Relaxed point defects in RuGa2 (Fddd)

Each is one defect in a periodic cell, named by the atoms that it adds and removes. Nearby atoms may have rearranged, and its site needn't be the most stable one. Unless it was free, the lattice is the bulk crystal's, which may come from another functional.

One interstitial Ru atom (Ga32Ru17, charge +2), loosely relaxed in r2SCAN:
49
Lattice="-9.4525 0 0 -4.7263 -8.1861 0 -4.7263 0 8.682" pbc="T T T"
Ru -13.691 -7.252 1.008
Ga -8.753 -4.428 0.957
Ru -11.158 -3.082 1.044
Ga -1.781 -0.406 1.046
Ru -8.867 -7.186 1.099
Ga -11.146 -5.782 1.061
Ga -6.479 -5.79 1.087
Ga -3.998 -4.658 1.135
Ru -6.438 -3.108 1.078
Ga -8.907 -1.714 1.137
Ga -4.127 -1.689 1.082
Ga -6.502 -0.439 1.078
Ru -9.859 -5.059 3.033
Ga -12.561 -6.898 3.075
Ga -12.504 -3.464 3.083
Ga -14.91 -7.844 3.248
Ga -7.693 -3.752 3.182
Ga -5.367 -2.412 3.239
Ru -2.986 -0.976 3.244
Ga -10.071 -7.801 3.271
Ga -7.713 -6.454 3.267
Ru -5.19 -5.15 3.259
Ga -10.054 -2.456 3.301
Ru -7.667 -1.144 3.253
Ru -11.737 -5.241 4.47
Ru -16.006 -7.13 5.425
Ga -9.04 -5.735 5.439
Ga -6.579 -4.516 5.365
Ru -13.563 -3.138 5.393
Ru -8.803 -3.092 5.448
Ga -6.468 -1.782 5.434
Ga -11.282 -1.399 5.402
Ga -8.821 -0.46 5.427
Ga -4.216 -0.382 5.422
Ru -11.249 -7.422 5.542
Ga -13.782 -5.881 5.551
Ga -11.14 -3.7 6.025
Ga -14.791 -3.8 7.537
Ga -12.479 -7.858 7.643
Ga -17.183 -7.841 7.575
Ga -10.105 -6.563 7.569
Ru -12.418 -5.182 7.574
Ru -7.642 -5.166 7.575
Ga -7.588 -2.395 7.597
Ru -10.048 -1.065 7.6
Ru -5.276 -1.132 7.605
Ga -14.821 -6.604 7.651
Ga -12.462 -2.375 7.687
Ga -9.741 -3.72 7.852

One interstitial Ru atom (Ga32Ru17, charge +4), loosely relaxed in r2SCAN:
49
Lattice="-9.4525 0 0 -4.7263 -8.1861 0 -4.7263 0 8.682" pbc="T T T"
Ru -13.718 -7.259 0.984
Ga -11.119 -5.751 1.045
Ga -8.733 -4.423 0.964
Ga -1.783 -0.409 1.047
Ru -8.88 -7.162 1.103
Ga -6.475 -5.785 1.088
Ga -3.991 -4.64 1.137
Ru -11.141 -3.08 1.061
Ru -6.436 -3.105 1.081
Ga -8.891 -1.708 1.133
Ga -4.125 -1.688 1.085
Ga -6.495 -0.442 1.074
Ga -12.595 -6.906 3
Ru -9.879 -5.013 3.086
Ga -12.476 -3.465 3.113
Ga -14.932 -7.826 3.248
Ga -7.662 -3.716 3.186
Ga -5.341 -2.404 3.239
Ru -2.996 -0.974 3.249
Ga -10.079 -7.788 3.262
Ga -7.726 -6.458 3.259
Ru -5.152 -5.153 3.272
Ga -10.036 -2.411 3.302
Ru -7.64 -1.125 3.275
Ru -11.707 -5.354 4.473
Ru -16.025 -7.12 5.422
Ga -8.976 -5.727 5.445
Ga -6.557 -4.507 5.369
Ru -13.553 -3.165 5.395
Ru -8.795 -3.098 5.427
Ga -11.307 -1.388 5.418
Ga -8.843 -0.468 5.425
Ga -4.231 -0.389 5.424
Ru -11.291 -7.395 5.529
Ga -6.476 -1.808 5.458
Ga -13.807 -5.872 5.569
Ga -11.135 -3.704 5.966
Ga -14.794 -3.797 7.545
Ga -17.193 -7.853 7.575
Ga -14.835 -6.623 7.649
Ga -10.113 -6.576 7.572
Ru -12.399 -5.184 7.555
Ru -7.657 -5.162 7.58
Ga -7.61 -2.414 7.611
Ru -10.043 -1.074 7.603
Ru -5.287 -1.143 7.6
Ga -12.49 -7.867 7.651
Ga -12.457 -2.397 7.683
Ga -9.781 -3.749 7.835

One interstitial Ru atom (Ga32Ru17, charge -2), loosely relaxed in r2SCAN:
49
Lattice="-9.4525 0 0 -4.7263 -8.1861 0 -4.7263 0 8.682" pbc="T T T"
Ru -13.684 -7.243 0.95
Ga -6.54 -5.799 1.037
Ga -8.79 -4.401 1.003
Ga -1.753 -0.436 1.032
Ru -8.904 -7.185 1.094
Ga -11.174 -5.739 1.07
Ga -4.093 -4.521 1.133
Ru -11.245 -3.096 1.095
Ru -6.424 -3.033 1.092
Ga -8.823 -1.71 1.119
Ga -4.108 -1.683 1.103
Ga -6.472 -0.394 1.088
Ga -12.741 -6.624 2.962
Ru -9.861 -5.023 3.08
Ga -14.884 -7.861 3.242
Ga -7.747 -6.491 3.237
Ru -5.477 -5.144 3.167
Ga -7.685 -3.702 3.192
Ga -5.262 -2.44 3.24
Ru -7.689 -1.038 3.246
Ru -2.881 -1.048 3.234
Ga -10.165 -7.667 3.282
Ga -12.327 -3.797 3.277
Ga -10.032 -2.417 3.256
Ru -11.76 -5.805 4.828
Ru -16.014 -7.128 5.407
Ga -9.002 -5.755 5.393
Ga -6.646 -4.468 5.371
Ru -13.586 -3.119 5.423
Ru -8.816 -3.021 5.45
Ga -6.442 -1.881 5.427
Ga -11.135 -1.425 5.412
Ga -4.091 -0.501 5.377
Ga -13.964 -5.696 5.497
Ga -8.722 -0.354 5.45
Ru -10.999 -7.657 5.689
Ga -11.136 -3.807 5.691
Ga -17.188 -7.85 7.549
Ga -14.836 -6.568 7.642
Ga -10.074 -6.463 7.579
Ru -12.426 -5.077 7.597
Ru -7.678 -5.144 7.582
Ga -14.801 -3.791 7.571
Ga -12.38 -2.411 7.621
Ga -7.617 -2.379 7.616
Ru -10.01 -1.013 7.614
Ga -12.461 -7.782 7.659
Ga -9.9 -3.701 7.735
Ru -5.215 -1.234 7.66

One interstitial Ru atom (Ga32Ru17, charge +3, atomic moments summing to 1 μB), loosely relaxed in r2SCAN:
49
Lattice="-9.4525 0 0 -4.7263 -8.1861 0 -4.7263 0 8.682" pbc="T T T"
Ru -13.703 -7.255 0.995
Ga -8.748 -4.422 0.96
Ga -1.784 -0.405 1.043
Ru -8.872 -7.174 1.102
Ga -11.137 -5.77 1.065
Ga -6.478 -5.785 1.09
Ga -3.995 -4.651 1.136
Ru -11.152 -3.078 1.051
Ru -6.439 -3.105 1.081
Ga -8.901 -1.71 1.133
Ga -4.127 -1.687 1.084
Ga -6.501 -0.439 1.075
Ga -12.585 -6.918 3.039
Ru -9.855 -5.036 3.063
Ga -12.497 -3.454 3.096
Ga -14.924 -7.84 3.245
Ga -7.674 -3.736 3.186
Ga -5.357 -2.407 3.24
Ru -2.991 -0.974 3.247
Ga -10.072 -7.798 3.264
Ga -7.714 -6.459 3.267
Ru -5.164 -5.152 3.27
Ga -10.045 -2.438 3.298
Ru -7.651 -1.139 3.266
Ru -11.724 -5.301 4.458
Ru -16.008 -7.13 5.424
Ga -9.009 -5.734 5.443
Ga -6.568 -4.516 5.368
Ru -13.557 -3.151 5.394
Ru -8.805 -3.097 5.435
Ga -6.471 -1.798 5.443
Ga -11.29 -1.404 5.408
Ga -8.836 -0.464 5.424
Ga -4.219 -0.386 5.421
Ru -11.27 -7.4 5.529
Ga -13.794 -5.876 5.564
Ga -11.138 -3.717 6.005
Ga -14.794 -3.797 7.541
Ga -12.486 -7.856 7.643
Ga -17.187 -7.845 7.573
Ga -10.111 -6.565 7.572
Ru -12.413 -5.181 7.57
Ru -7.65 -5.164 7.578
Ga -7.598 -2.398 7.602
Ru -10.044 -1.067 7.602
Ru -5.284 -1.132 7.597
Ga -14.829 -6.606 7.654
Ga -12.46 -2.384 7.684
Ga -9.753 -3.723 7.847

One interstitial Ru atom (Ga32Ru17, charge +1, atomic moments summing to 1 μB), loosely relaxed in r2SCAN:
49
Lattice="-9.4525 0 0 -4.7263 -8.1861 0 -4.7263 0 8.682" pbc="T T T"
Ru -13.675 -7.261 1.008
Ga -8.749 -4.432 0.952
Ga -1.784 -0.417 1.043
Ru -8.868 -7.201 1.089
Ga -11.146 -5.795 1.068
Ga -6.489 -5.805 1.067
Ga -4.01 -4.66 1.148
Ru -11.186 -3.09 1.055
Ru -6.443 -3.093 1.068
Ga -8.907 -1.721 1.146
Ga -4.132 -1.702 1.086
Ga -6.5 -0.428 1.075
Ru -9.838 -5.066 3.022
Ga -12.599 -6.833 3.096
Ga -12.507 -3.518 3.125
Ga -14.906 -7.854 3.239
Ru -5.304 -5.162 3.221
Ga -7.68 -3.757 3.183
Ga -5.367 -2.424 3.243
Ru -7.666 -1.122 3.248
Ru -2.979 -0.992 3.24
Ga -10.093 -7.786 3.264
Ga -7.715 -6.46 3.253
Ga -10.057 -2.473 3.303
Ru -11.655 -5.266 4.534
Ru -15.995 -7.121 5.418
Ga -9.025 -5.727 5.434
Ga -6.566 -4.496 5.371
Ru -13.578 -3.119 5.412
Ru -8.805 -3.092 5.444
Ga -6.471 -1.792 5.43
Ga -11.274 -1.38 5.39
Ga -8.817 -0.448 5.423
Ga -4.214 -0.383 5.413
Ga -13.776 -5.837 5.507
Ru -11.233 -7.451 5.563
Ga -11.156 -3.651 6.039
Ga -14.794 -3.799 7.545
Ga -12.48 -7.866 7.643
Ga -17.171 -7.837 7.568
Ga -14.802 -6.589 7.634
Ga -10.085 -6.57 7.57
Ru -12.402 -5.192 7.571
Ru -7.639 -5.166 7.582
Ga -7.594 -2.396 7.594
Ru -10.048 -1.062 7.593
Ru -5.271 -1.141 7.611
Ga -12.467 -2.361 7.693
Ga -9.743 -3.733 7.85

One interstitial Ru atom (Ga32Ru17, charge -1, atomic moments summing to 1 μB), loosely relaxed in r2SCAN:
49
Lattice="-9.4525 0 0 -4.7263 -8.1861 0 -4.7263 0 8.682" pbc="T T T"
Ru -13.687 -7.255 0.962
Ga -6.536 -5.81 1.042
Ga -8.778 -4.402 0.987
Ga -1.756 -0.443 1.046
Ru -8.907 -7.182 1.101
Ga -11.164 -5.747 1.06
Ga -4.082 -4.547 1.139
Ru -11.238 -3.093 1.083
Ru -6.432 -3.047 1.077
Ga -8.837 -1.714 1.12
Ga -4.115 -1.689 1.101
Ga -6.48 -0.398 1.088
Ga -12.729 -6.646 2.98
Ru -9.85 -5.04 3.064
Ga -14.888 -7.864 3.248
Ga -7.743 -6.49 3.243
Ru -5.461 -5.147 3.168
Ga -7.682 -3.717 3.188
Ga -5.284 -2.449 3.236
Ru -2.912 -1.04 3.242
Ga -10.162 -7.703 3.286
Ga -12.348 -3.75 3.252
Ga -10.036 -2.432 3.261
Ru -7.684 -1.049 3.251
Ru -11.693 -5.694 4.766
Ru -16.008 -7.123 5.411
Ga -8.993 -5.734 5.398
Ga -6.616 -4.468 5.37
Ru -13.591 -3.123 5.421
Ru -8.819 -3.043 5.444
Ga -6.449 -1.858 5.423
Ga -11.154 -1.4 5.403
Ga -4.119 -0.472 5.39
Ga -8.739 -0.381 5.448
Ga -13.913 -5.732 5.473
Ru -11.059 -7.604 5.686
Ga -11.161 -3.743 5.775
Ga -17.173 -7.846 7.557
Ga -14.817 -6.562 7.63
Ga -10.056 -6.485 7.583
Ru -12.42 -5.134 7.586
Ru -7.675 -5.143 7.582
Ga -14.804 -3.787 7.566
Ga -12.401 -2.405 7.635
Ga -7.619 -2.383 7.607
Ru -5.23 -1.205 7.643
Ru -10.021 -1.019 7.611
Ga -12.474 -7.816 7.679
Ga -9.868 -3.71 7.759

One interstitial Ga atom (Ga33Ru16, charge +1), loosely relaxed in r2SCAN:
49
Lattice="-9.4525 0 0 -4.7263 -8.1861 0 -4.7263 0 8.682" pbc="T T T"
Ga -10.944 -6.021 0.86
Ga -4.413 -4.312 0.854
Ru -8.816 -7.218 1.085
Ga -6.517 -5.858 1.135
Ga -8.804 -4.488 1.133
Ru -6.559 -3.12 1.135
Ga -8.863 -1.714 1.117
Ga -4.116 -1.655 1.15
Ga -6.483 -0.491 1.113
Ga -1.709 -0.42 1.07
Ru -13.506 -7.207 1.166
Ru -11.271 -3.124 1.189
Ga -12.375 -5.115 2.366
Ru -2.882 -0.898 3.21
Ga -9.991 -7.858 3.27
Ga -14.875 -7.834 3.253
Ga -7.702 -6.495 3.301
Ru -9.973 -5.171 3.28
Ru -5.324 -5.149 3.27
Ga -7.66 -3.831 3.323
Ga -9.945 -2.46 3.289
Ga -5.352 -2.462 3.304
Ru -7.643 -1.205 3.29
Ga -12.507 -7.033 3.551
Ga -12.377 -3.223 3.615
Ga -11.221 -4.64 5.418
Ga -4.13 -0.45 5.447
Ru -11.157 -7.291 5.521
Ru -15.961 -7.212 5.458
Ga -8.853 -5.853 5.496
Ga -13.595 -5.736 5.451
Ga -6.504 -4.541 5.511
Ru -8.857 -3.149 5.471
Ga -6.477 -1.804 5.519
Ga -11.238 -1.686 5.477
Ga -8.844 -0.496 5.452
Ru -13.716 -3.173 5.611
Ga -14.627 -6.674 7.476
Ga -10.227 -3.696 7.477
Ga -17.121 -7.861 7.625
Ga -12.357 -7.924 7.624
Ru -12.397 -5.194 7.636
Ga -12.478 -2.454 7.644
Ru -9.999 -1.09 7.602
Ru -5.29 -1.072 7.636
Ga -10.02 -6.561 7.672
Ru -7.703 -5.183 7.661
Ga -14.842 -3.82 7.716
Ga -7.726 -2.507 7.662

One interstitial Ga atom (Ga33Ru16, charge +3), loosely relaxed in r2SCAN:
49
Lattice="-9.4525 0 0 -4.7263 -8.1861 0 -4.7263 0 8.682" pbc="T T T"
Ga -11.031 -5.661 0.905
Ga -1.936 -0.484 0.893
Ru -13.594 -7.164 1.115
Ru -8.872 -7.16 1.075
Ga -6.458 -5.787 1.124
Ga -4.084 -4.506 1.102
Ga -8.772 -4.418 1.09
Ru -11.238 -3.066 1.082
Ru -6.503 -3.064 1.099
Ga -4.207 -1.725 1.095
Ga -8.888 -1.641 1.114
Ga -6.518 -0.353 1.118
Ga -15.14 -7.955 2.939
Ga -12.086 -6.304 2.946
Ru -9.982 -5.102 3.237
Ga -5.345 -2.436 3.244
Ru -3.002 -1.051 3.236
Ga -10.012 -7.859 3.262
Ga -7.747 -6.446 3.256
Ru -5.286 -5.126 3.296
Ga -12.434 -3.657 3.275
Ga -7.67 -3.695 3.25
Ga -10.039 -2.462 3.266
Ru -7.681 -1.029 3.3
Ga -13.593 -7.188 4.371
Ru -15.973 -7.172 5.396
Ru -11.235 -7.142 5.402
Ga -8.88 -5.822 5.45
Ga -11.161 -4.474 5.423
Ga -6.581 -4.465 5.42
Ru -8.878 -3.185 5.431
Ru -13.59 -2.957 5.433
Ga -11.26 -1.664 5.425
Ga -6.378 -1.683 5.429
Ga -4.098 -0.324 5.437
Ga -13.64 -5.329 5.662
Ga -8.739 -0.83 5.682
Ga -14.78 -6.621 7.543
Ga -17.154 -7.809 7.622
Ga -12.421 -7.697 7.562
Ga -10.036 -6.522 7.62
Ru -7.684 -5.143 7.59
Ga -10.062 -3.758 7.639
Ga -14.776 -3.674 7.604
Ga -7.69 -2.481 7.603
Ga -12.4 -2.381 7.631
Ru -5.278 -1.012 7.59
Ru -12.32 -5.09 7.655
Ru -10.106 -1.061 7.652

One interstitial Ga atom (Ga33Ru16, charge +2, atomic moments summing to 1 μB), relaxed in r2SCAN:
49
Lattice="-9.4525 0 0 -4.7263 -8.1861 0 -4.7263 0 8.682" pbc="T T T"
Ga -10.936 -6.032 0.845
Ga -4.418 -4.329 0.837
Ru -8.821 -7.227 1.096
Ga -6.524 -5.864 1.135
Ga -8.807 -4.491 1.123
Ru -6.547 -3.122 1.118
Ga -8.865 -1.715 1.12
Ga -6.484 -0.496 1.13
Ga -1.725 -0.435 1.094
Ru -13.536 -7.204 1.169
Ru -11.263 -3.126 1.176
Ga -4.114 -1.668 1.153
Ga -12.381 -5.146 2.336
Ga -9.999 -7.859 3.285
Ga -14.883 -7.848 3.272
Ga -7.705 -6.503 3.304
Ru -9.989 -5.184 3.272
Ru -5.316 -5.158 3.275
Ga -7.666 -3.838 3.312
Ga -9.944 -2.471 3.286
Ga -5.369 -2.476 3.299
Ru -7.652 -1.212 3.299
Ru -2.916 -0.926 3.265
Ga -12.51 -7.042 3.553
Ga -12.364 -3.264 3.574
Ga -13.582 -5.721 5.443
Ga -11.208 -4.632 5.416
Ru -11.158 -7.27 5.528
Ru -15.969 -7.204 5.459
Ga -8.846 -5.837 5.497
Ga -6.498 -4.533 5.496
Ru -8.851 -3.144 5.462
Ga -6.482 -1.785 5.522
Ga -11.225 -1.679 5.48
Ga -8.842 -0.491 5.467
Ga -4.133 -0.413 5.481
Ru -13.693 -3.122 5.563
Ga -14.616 -6.666 7.467
Ga -10.221 -3.686 7.47
Ga -17.114 -7.854 7.645
Ga -12.351 -7.918 7.637
Ru -12.391 -5.187 7.631
Ga -12.478 -2.446 7.643
Ru -10.011 -1.087 7.621
Ga -10.015 -6.552 7.672
Ru -7.68 -5.182 7.658
Ga -14.829 -3.806 7.692
Ga -7.724 -2.506 7.66
Ru -5.296 -1.077 7.651

Ru in place of one Ga atom (Ga31Ru17, charge +1, atomic moments summing to 2 μB), loosely relaxed in r2SCAN:
48
Lattice="-9.4525 0 0 -4.7263 -8.1861 0 -4.7263 0 8.682" pbc="T T T"
Ru -11.242 -3.073 1.008
Ru -8.875 -7.159 1.079
Ru -13.591 -7.115 1.08
Ga -11.247 -5.726 1.103
Ga -6.479 -5.742 1.068
Ga -8.855 -4.496 1.076
Ru -4.151 -4.396 1.13
Ru -6.493 -3.086 1.112
Ga -8.856 -1.669 1.082
Ga -4.127 -1.692 1.083
Ga -6.484 -0.365 1.083
Ga -1.767 -0.368 1.072
Ga -7.672 -6.531 3.244
Ga -12.423 -3.719 3.247
Ga -10.066 -2.428 3.223
Ru -7.679 -1.028 3.236
Ru -2.93 -1.031 3.239
Ga -14.777 -7.837 3.267
Ga -10.055 -7.821 3.252
Ga -12.417 -6.517 3.269
Ru -5.374 -5.168 3.288
Ru -10.031 -5.126 3.263
Ga -7.735 -3.707 3.265
Ga -5.297 -2.457 3.255
Ru -15.954 -7.16 5.431
Ru -11.223 -7.166 5.418
Ga -13.597 -5.765 5.437
Ga -8.848 -5.765 5.424
Ga -11.211 -4.456 5.419
Ga -6.491 -4.455 5.425
Ru -13.581 -3.057 5.428
Ru -8.883 -3.058 5.418
Ga -11.218 -1.67 5.421
Ga -6.487 -1.666 5.424
Ga -8.849 -0.386 5.427
Ga -4.118 -0.378 5.411
Ga -17.147 -7.827 7.587
Ga -12.41 -7.803 7.593
Ga -14.787 -6.522 7.597
Ga -10.031 -6.51 7.572
Ru -12.398 -5.119 7.583
Ru -7.643 -5.129 7.573
Ga -14.737 -3.703 7.576
Ga -10.033 -3.739 7.602
Ga -12.381 -2.42 7.592
Ga -7.703 -2.436 7.57
Ru -10.051 -1.028 7.605
Ru -5.302 -1.014 7.602

Ru in place of one Ga atom (Ga31Ru17, charge +3, atomic moments summing to 2 μB), relaxed in r2SCAN:
48
Lattice="-9.4525 0 0 -4.7263 -8.1861 0 -4.7263 0 8.682" pbc="T T T"
Ru -11.33 -3.108 1.042
Ru -8.876 -7.155 1.077
Ru -13.599 -7.002 1.08
Ga -11.235 -5.752 1.107
Ga -6.508 -5.764 1.066
Ga -8.857 -4.501 1.076
Ru -4.151 -4.392 1.089
Ru -6.411 -3.124 1.103
Ga -8.86 -1.647 1.087
Ga -4.136 -1.639 1.08
Ga -6.48 -0.361 1.082
Ga -1.776 -0.361 1.078
Ga -7.665 -6.531 3.25
Ga -7.717 -3.695 3.245
Ga -10.06 -2.434 3.226
Ru -7.689 -1.023 3.222
Ru -2.923 -1.034 3.245
Ga -14.767 -7.834 3.264
Ga -10.042 -7.822 3.257
Ga -12.376 -6.532 3.288
Ru -10.017 -5.124 3.262
Ru -5.301 -5.146 3.273
Ga -12.423 -3.721 3.291
Ga -5.284 -2.428 3.267
Ru -15.948 -7.155 5.424
Ru -11.219 -7.181 5.424
Ga -13.598 -5.778 5.447
Ga -8.849 -5.776 5.416
Ga -11.217 -4.483 5.417
Ga -6.493 -4.469 5.421
Ru -13.597 -3.065 5.44
Ru -8.863 -3.062 5.403
Ga -11.223 -1.673 5.42
Ga -6.493 -1.673 5.428
Ga -8.851 -0.392 5.424
Ga -4.125 -0.387 5.419
Ga -10.031 -3.74 7.549
Ga -17.149 -7.832 7.583
Ga -12.416 -7.809 7.593
Ga -14.788 -6.523 7.592
Ga -10.052 -6.518 7.561
Ru -12.414 -5.113 7.586
Ru -7.677 -5.138 7.577
Ga -14.752 -3.695 7.596
Ga -12.386 -2.421 7.597
Ga -7.711 -2.428 7.562
Ru -10.068 -1.03 7.599
Ru -5.3 -1.018 7.626

Ru in place of one Ga atom (Ga31Ru17, charge -1, atomic moments summing to 2 μB), relaxed in r2SCAN:
48
Lattice="-9.4525 0 0 -4.7263 -8.1861 0 -4.7263 0 8.682" pbc="T T T"
Ru -11.19 -3.067 1.009
Ru -13.587 -7.155 1.079
Ru -8.847 -7.169 1.082
Ga -11.309 -5.699 1.118
Ga -6.438 -5.721 1.089
Ga -8.862 -4.489 1.086
Ru -4.171 -4.291 1.095
Ru -6.649 -3.046 1.108
Ga -8.868 -1.665 1.081
Ga -4.127 -1.683 1.075
Ga -6.493 -0.36 1.081
Ga -1.759 -0.351 1.066
Ga -10.049 -7.83 3.246
Ga -7.663 -6.523 3.244
Ga -12.429 -3.737 3.216
Ga -5.301 -2.517 3.208
Ga -10.067 -2.437 3.226
Ru -2.926 -1.03 3.231
Ga -14.773 -7.838 3.263
Ga -12.426 -6.525 3.268
Ru -5.35 -5.181 3.327
Ru -10.044 -5.141 3.265
Ga -7.729 -3.731 3.274
Ru -7.669 -1.027 3.252
Ru -15.951 -7.181 5.433
Ru -11.21 -7.166 5.423
Ga -8.849 -5.772 5.429
Ga -6.486 -4.467 5.42
Ga -11.205 -4.447 5.426
Ru -13.57 -3.06 5.419
Ru -8.893 -3.061 5.418
Ga -11.214 -1.667 5.413
Ga -6.475 -1.68 5.412
Ga -8.845 -0.393 5.425
Ga -4.112 -0.383 5.405
Ga -13.583 -5.78 5.454
Ga -17.151 -7.816 7.585
Ga -12.409 -7.809 7.588
Ga -14.79 -6.52 7.621
Ga -10.025 -6.494 7.594
Ru -12.389 -5.125 7.588
Ru -7.597 -5.136 7.557
Ga -14.729 -3.717 7.568
Ga -10.043 -3.703 7.649
Ga -7.703 -2.464 7.579
Ga -12.393 -2.4 7.58
Ru -10.041 -1.014 7.595
Ru -5.312 -1.017 7.587

Ru in place of one Ga atom (Ga31Ru17, charge -3, atomic moments summing to 1.9 μB), relaxed in r2SCAN:
48
Lattice="-9.4525 0 0 -4.7263 -8.1861 0 -4.7263 0 8.682" pbc="T T T"
Ru -4.14 -4.286 1.042
Ru -13.6 -7.206 1.083
Ru -8.873 -7.18 1.091
Ga -11.32 -5.66 1.091
Ga -6.379 -5.674 1.078
Ga -8.854 -4.477 1.081
Ru -11.057 -3.003 1.053
Ru -6.671 -3.024 1.105
Ga -4.113 -1.751 1.088
Ga -8.858 -1.655 1.094
Ga -6.482 -0.362 1.088
Ga -1.766 -0.351 1.072
Ga -12.433 -6.507 3.244
Ga -7.658 -6.516 3.213
Ga -12.43 -3.714 3.172
Ga -5.308 -2.523 3.208
Ru -2.937 -1.016 3.248
Ga -14.779 -7.834 3.266
Ga -10.054 -7.832 3.254
Ru -5.367 -5.182 3.334
Ru -10.043 -5.138 3.259
Ga -7.728 -3.73 3.276
Ga -10.05 -2.41 3.259
Ru -7.656 -1.018 3.28
Ru -15.955 -7.178 5.425
Ru -11.225 -7.157 5.419
Ga -8.857 -5.787 5.409
Ga -6.482 -4.466 5.421
Ga -11.22 -4.448 5.413
Ru -13.577 -3.072 5.417
Ru -8.896 -3.072 5.43
Ga -11.222 -1.667 5.425
Ga -6.484 -1.688 5.426
Ga -8.849 -0.39 5.432
Ga -4.114 -0.378 5.411
Ga -13.584 -5.791 5.454
Ru -7.611 -5.17 7.511
Ga -17.148 -7.821 7.591
Ga -12.419 -7.817 7.597
Ga -14.797 -6.521 7.628
Ga -10.022 -6.495 7.592
Ru -12.388 -5.135 7.59
Ga -14.748 -3.734 7.576
Ga -10.077 -3.702 7.645
Ga -7.701 -2.517 7.621
Ga -12.417 -2.404 7.581
Ru -10.039 -1.018 7.594
Ru -5.316 -1.014 7.573

Ru in place of one Ga atom (Ga31Ru17, charge +2, atomic moments summing to 1 μB), relaxed in r2SCAN:
48
Lattice="-9.4525 0 0 -4.7263 -8.1861 0 -4.7263 0 8.682" pbc="T T T"
Ru -11.281 -3.094 1.007
Ru -8.878 -7.158 1.077
Ru -13.597 -7.015 1.078
Ga -6.497 -5.758 1.066
Ga -11.246 -5.738 1.106
Ga -8.858 -4.498 1.073
Ru -4.165 -4.366 1.135
Ru -6.435 -3.119 1.107
Ga -8.857 -1.659 1.087
Ga -4.126 -1.644 1.083
Ga -6.483 -0.36 1.082
Ga -1.768 -0.361 1.074
Ga -7.668 -6.533 3.249
Ga -10.066 -2.438 3.219
Ru -7.682 -1.027 3.225
Ru -2.921 -1.033 3.241
Ga -14.772 -7.839 3.269
Ga -10.048 -7.825 3.255
Ga -12.397 -6.527 3.282
Ru -5.359 -5.178 3.294
Ru -10.021 -5.129 3.262
Ga -12.431 -3.718 3.254
Ga -7.727 -3.704 3.254
Ga -5.287 -2.454 3.264
Ru -15.952 -7.168 5.437
Ru -11.222 -7.175 5.42
Ga -13.599 -5.77 5.442
Ga -8.848 -5.772 5.42
Ga -11.218 -4.466 5.411
Ga -6.493 -4.463 5.426
Ru -13.583 -3.058 5.434
Ru -8.872 -3.059 5.407
Ga -11.219 -1.672 5.42
Ga -6.487 -1.67 5.425
Ga -8.85 -0.392 5.425
Ga -4.119 -0.384 5.416
Ga -17.153 -7.831 7.588
Ga -12.413 -7.809 7.591
Ga -14.788 -6.521 7.595
Ga -10.046 -6.51 7.56
Ru -12.403 -5.115 7.583
Ru -7.658 -5.132 7.577
Ga -10.02 -3.754 7.572
Ga -14.744 -3.696 7.582
Ga -12.378 -2.424 7.598
Ga -7.712 -2.437 7.563
Ru -10.062 -1.032 7.604
Ru -5.294 -1.011 7.618

Ru in place of one Ga atom (Ga31Ru17, charge +4, atomic moments summing to 1.1 μB), relaxed in r2SCAN:
48
Lattice="-9.4525 0 0 -4.7263 -8.1861 0 -4.7263 0 8.682" pbc="T T T"
Ru -11.348 -3.107 1.046
Ru -8.879 -7.156 1.078
Ru -13.602 -6.997 1.089
Ga -6.523 -5.776 1.062
Ga -11.239 -5.75 1.116
Ga -8.863 -4.502 1.069
Ru -4.18 -4.374 1.107
Ru -6.365 -3.127 1.087
Ga -8.868 -1.634 1.083
Ga -4.134 -1.625 1.08
Ga -6.479 -0.358 1.079
Ga -1.788 -0.366 1.079
Ga -7.7 -3.69 3.233
Ga -10.055 -2.432 3.219
Ru -7.694 -1.028 3.215
Ga -14.768 -7.839 3.269
Ga -10.035 -7.825 3.259
Ga -12.36 -6.552 3.29
Ga -7.666 -6.534 3.255
Ru -5.278 -5.152 3.27
Ru -9.994 -5.121 3.26
Ga -12.403 -3.709 3.294
Ga -5.278 -2.413 3.269
Ru -2.93 -1.028 3.252
Ru -15.944 -7.151 5.427
Ru -11.213 -7.186 5.426
Ga -13.597 -5.788 5.447
Ga -8.851 -5.781 5.425
Ga -11.228 -4.498 5.41
Ga -6.505 -4.476 5.425
Ru -13.609 -3.075 5.438
Ru -8.861 -3.062 5.393
Ga -11.226 -1.667 5.418
Ga -6.494 -1.671 5.423
Ga -8.847 -0.395 5.423
Ga -4.126 -0.387 5.424
Ga -10.028 -3.747 7.52
Ga -17.149 -7.825 7.585
Ga -12.418 -7.802 7.591
Ga -14.792 -6.523 7.597
Ga -10.053 -6.524 7.566
Ru -12.422 -5.109 7.587
Ru -7.697 -5.134 7.599
Ga -14.76 -3.694 7.604
Ga -12.39 -2.423 7.591
Ga -7.704 -2.425 7.557
Ru -10.067 -1.032 7.594
Ru -5.295 -1.02 7.627
